Orthorhombic Ba4NiNbO8 from first principles

This crystal was built from Ba4NiSbO8 (Cmmm; itself a constructed crystal) by replacing Sb by Nb.

VASP relaxed the cell in r2SCAN, with PBE PAW potentials (O, Ni, Nb_sv, Ba_sv_GW), a 520 eV cutoff, Gaussian smearing of 0.1 eV. That geometry also served for the hybrid HSE06 (VASP). A copy was also relaxed with PBEsol (VASP).

Computing times, on virtual CPUs of a shared Intel Xeon server
Method | k-points | One run
r2SCAN (VASP) | 6×6×5 | not given
PBEsol (VASP) | 6×6×5 | not given
HSE06 (VASP) | 3×3×3 | not given
PBEsol+DMFT (w2dynamics) | 6×6×6 | 25 min on 8 CPUs
One run is the wall time to compute the 14-atom cell from scratch, at fixed geometry with those k-points, plus any analysis of its bands, orbitals and charges, which differs between methods. DMFT's k-points and times are for primitive cells, which can have fewer atoms, and one run covers its bands and all the iterations of its loop.

The spins were started parallel, and another order may lie lower.

The crystal is orthorhombic (Cmmm). Its primitive cell in POSCAR format:
Ba4NiNbO8
1.0
2.8661 -6.5984 0
2.8661 6.5984 0
0 0 5.7132
O Ni Nb Ba
8 1 1 4
Direct
0.8526 0.1474 0
0.1474 0.8526 0
0.653 0.347 0.5
0.347 0.653 0.5
0.2553 0.2553 0.2537
0.7447 0.7447 0.7463
0.7447 0.7447 0.2537
0.2553 0.2553 0.7463
0 0 0
0.5 0.5 0.5
0.6459 0.3541 0
0.3541 0.6459 0
0.8574 0.1426 0.5
0.1426 0.8574 0.5

Band gap (eV): r2SCAN gives 0.40, HSE06 gives 1.69, PBEsol gives 0.02
Formation energy (eV/atom): r2SCAN gives −2.787, PBEsol gives −2.591
Spin moment per atom (μB): r2SCAN gives 0.07, HSE06 gives 0.07, PBEsol gives 0.07
Volume per atom (Å³): r2SCAN gives 15.43, PBEsol gives 15.00
Harmonic-mean electron mass (m_e): r2SCAN gives 0.902

In r2SCAN the valence edge is mainly O p and Ni d; the conduction edge is mainly Ni d and O p. Dynamical mean-field theory (PBEsol+DMFT in w2dynamics; U = 8.9 eV and J = 0.93 eV on Ni d; a static U of 8 eV on O p) describes the paramagnet at 600 K. Such results depend on U and J, and a gap is typically 0.6 eV off. The paramagnet is an insulator, whose states are 53% Ni d just below the gap and 36% just above. It has a gap of about 0.3 eV and unscreened d moments of up to 1.0 μB.

At 0 K, the machine-learned potential SevenNet-0 finds no imaginary vibration in a supercell of 28 atoms.